Relaxed structures: Fm-3m NaCl(110) on F-43m AlSb(110)

4 cells of NaCl(110) on 3 of AlSb(110), with [1-10] along [1-1-2]; the film is strained by −3.8% and −3.8% in the plane and +3.4% along its normal. The learned potential PET-MAD placed the film on the substrate, for up to three pairs of terminations. DFT then relaxed up to 6 Å on each side of the interface, with the rest of the substrate held and the rest of the film rigid, and the same atoms of each slab alone.

The interface (33 Al, 40 Cl, 40 Na and 33 Sb atoms), relaxed in r2SCAN+rVV10:
146
Lattice="4.3594 6.1652 0 -8.7189 6.1652 0 0 0 57.6" pbc="T T F"
Sb -2.184 1.735 7.112
Sb -6.543 7.9 7.112
Sb -2.184 7.9 7.112
Al -0.007 0.486 7.922
Al -4.366 6.652 7.922
Al -0.007 6.652 7.922
Al -2.177 3.056 9.44
Al -6.537 9.221 9.44
Al -2.177 9.221 9.44
Sb -4.357 4.606 9.578
Sb 0.002 4.606 9.578
Sb -4.357 10.772 9.578
Al -0.001 0.02 11.738
Sb -2.178 1.57 11.692
Al -4.36 6.186 11.738
Al -0.001 6.186 11.738
Sb -6.538 7.736 11.692
Sb -2.178 7.736 11.692
Al -2.18 3.083 13.895
Al 2.18 3.083 13.895
Sb -4.359 4.624 13.895
Sb 0 4.624 13.895
Al -2.18 9.248 13.895
Sb -4.359 10.789 13.895
Al 0 0 16.075
Sb -2.18 1.541 16.075
Al -4.359 6.165 16.075
Al 0 6.165 16.075
Sb -6.539 7.707 16.075
Sb -2.18 7.707 16.075
Al -2.18 3.083 18.254
Al 2.18 3.083 18.254
Sb -4.359 4.624 18.254
Sb 0 4.624 18.254
Al -2.18 9.248 18.254
Sb -4.359 10.789 18.254
Al 0 0 20.434
Sb -2.18 1.541 20.434
Al -4.359 6.165 20.434
Al 0 6.165 20.434
Sb -6.539 7.707 20.434
Sb -2.18 7.707 20.434
Al -2.18 3.083 22.614
Al 2.18 3.083 22.614
Sb -4.359 4.624 22.614
Sb 0 4.624 22.614
Al -2.18 9.248 22.614
Sb -4.359 10.789 22.614
Sb -2.174 1.54 24.802
Al -4.38 6.164 24.782
Al -0.008 6.169 24.78
Sb -6.56 7.705 24.784
Sb -2.198 7.7 24.771
Al -4.369 12.305 24.819
Sb -4.394 4.578 26.922
Al -2.211 3.089 26.979
Sb 0.016 4.58 26.96
Al -6.516 9.163 27.015
Al -2.231 9.225 26.951
Sb -4.4 10.785 27.024
Al -0.055 6.663 28.577
Al -4.376 6.272 28.946
Al -0.051 0.155 29.099
Sb -6.539 7.763 29.237
Sb -2.274 7.863 29.22
Sb -2.196 1.735 29.291
Cl -4.215 5.155 31.015
Cl -4.731 11.434 31.159
Na -2.469 10.009 31.569
Na -1.479 3.631 31.8
Na -5.637 7.282 32.143
Na 1.254 6.68 32.164
Cl 0.883 2.571 32.446
Cl -0.867 8.201 32.518
Cl -6.477 5.381 34.095
Na 0.088 0.788 34.215
Cl -2.165 2.242 34.187
Cl -4.322 8.475 34.174
Na -4.403 3.72 34.331
Cl -0.008 5.339 34.257
Na 2.153 3.761 34.374
Na -2.144 6.944 34.372
Na -1.064 3.777 36.247
Cl -3.261 5.324 36.235
Cl 3.298 5.378 36.212
Na -5.42 6.893 36.23
Na -3.248 10.004 36.218
Cl 1.113 2.236 36.338
Na 1.087 6.893 36.255
Cl -1.092 8.444 36.365
Na 0.016 0.722 38.304
Cl -2.164 2.263 38.304
Na -4.344 3.805 38.304
Na 2.195 3.805 38.304
Cl -6.524 5.346 38.304
Cl 0.016 5.346 38.304
Na -2.164 6.887 38.304
Cl -4.344 8.428 38.304
Cl 1.105 2.263 40.333
Na -1.074 3.805 40.333
Cl -3.254 5.346 40.333
Cl 3.285 5.346 40.333
Na -5.434 6.887 40.333
Na 1.105 6.887 40.333
Cl -1.074 8.428 40.333
Na -3.254 9.97 40.333
Na 0.016 0.722 42.362
Cl -2.164 2.263 42.362
Na -4.344 3.805 42.362
Na 2.195 3.805 42.362
Cl -6.524 5.346 42.362
Cl 0.016 5.346 42.362
Na -2.164 6.887 42.362
Cl -4.344 8.428 42.362
Cl 1.105 2.263 44.391
Na -1.074 3.805 44.391
Cl -3.254 5.346 44.391
Cl 3.285 5.346 44.391
Na -5.434 6.887 44.391
Na 1.105 6.887 44.391
Cl -1.074 8.428 44.391
Na -3.254 9.97 44.391
Na 0.017 0.721 46.384
Cl -2.16 2.264 46.44
Na -4.342 3.803 46.384
Na 2.197 3.803 46.384
Cl -6.52 5.347 46.44
Cl 0.019 5.347 46.44
Na -2.162 6.886 46.384
Cl -4.34 8.429 46.44
Cl 1.11 2.262 48.404
Cl -3.249 5.345 48.404
Cl 3.29 5.345 48.404
Cl -1.069 8.427 48.404
Na -1.067 3.808 48.519
Na -5.426 6.89 48.519
Na 1.113 6.89 48.519
Na -3.247 9.973 48.519
Na 0.019 0.718 50.303
Na -4.341 3.801 50.303
Na 2.199 3.801 50.303
Na -2.161 6.884 50.303
Cl -2.155 2.264 50.519
Cl -6.514 5.347 50.519
Cl 0.025 5.347 50.519
Cl -4.335 8.429 50.519

The strained slab of Fm-3m NaCl(110) alone (40 Cl and 40 Na atoms), relaxed in r2SCAN+rVV10:
80
Lattice="4.3594 6.1652 0 -8.7189 6.1652 0 0 0 32" pbc="T T F"
Cl 1.093 2.256 6.829
Cl -3.266 5.338 6.829
Cl 3.273 5.338 6.829
Cl -1.086 8.421 6.829
Na -1.09 3.797 7.043
Na -5.449 6.88 7.043
Na 1.09 6.88 7.043
Na -3.269 9.962 7.043
Na 0.001 0.716 8.829
Na -4.358 3.798 8.829
Na 2.181 3.798 8.829
Na -2.179 6.881 8.829
Cl -2.178 2.257 8.943
Cl -6.538 5.34 8.943
Cl 0.002 5.34 8.943
Cl -4.358 8.422 8.943
Cl 1.089 2.257 10.909
Cl -3.27 5.34 10.909
Cl 3.269 5.34 10.909
Cl -1.091 8.422 10.909
Na -1.091 3.799 10.961
Na -5.45 6.881 10.961
Na 1.089 6.881 10.961
Na -3.271 9.964 10.961
Na -0.003 0.717 12.956
Cl -2.183 2.258 12.956
Na -4.363 3.799 12.956
Na 2.177 3.799 12.956
Cl -6.542 5.34 12.956
Cl -0.003 5.34 12.956
Na -2.183 6.882 12.956
Cl -4.363 8.423 12.956
Cl 1.087 2.258 14.985
Na -1.093 3.799 14.985
Cl -3.273 5.34 14.985
Cl 3.267 5.34 14.985
Na -5.452 6.882 14.985
Na 1.087 6.882 14.985
Cl -1.093 8.423 14.985
Na -3.273 9.964 14.985
Na -0.003 0.717 17.014
Cl -2.183 2.258 17.014
Na -4.363 3.799 17.014
Na 2.177 3.799 17.014
Cl -6.542 5.34 17.014
Cl -0.003 5.34 17.014
Na -2.183 6.882 17.014
Cl -4.363 8.423 17.014
Cl 1.087 2.258 19.043
Na -1.093 3.799 19.043
Cl -3.273 5.34 19.043
Cl 3.267 5.34 19.043
Na -5.452 6.882 19.043
Na 1.087 6.882 19.043
Cl -1.093 8.423 19.043
Na -3.273 9.964 19.043
Na -0.001 0.715 21.036
Na -4.361 3.797 21.036
Na 2.178 3.797 21.036
Na -2.181 6.88 21.036
Cl -2.179 2.259 21.092
Cl -6.538 5.341 21.092
Cl 0.001 5.341 21.092
Cl -4.359 8.424 21.092
Cl 1.092 2.256 23.056
Cl -3.268 5.339 23.056
Cl 3.272 5.339 23.056
Cl -1.088 8.422 23.056
Na -1.085 3.802 23.171
Na -5.445 6.885 23.171
Na 1.094 6.885 23.171
Na -3.265 9.967 23.171
Na 0 0.713 24.954
Na -4.359 3.796 24.954
Na 2.18 3.796 24.954
Na -2.179 6.878 24.954
Cl -2.173 2.259 25.172
Cl -6.533 5.341 25.172
Cl 0.006 5.341 25.172
Cl -4.353 8.424 25.172
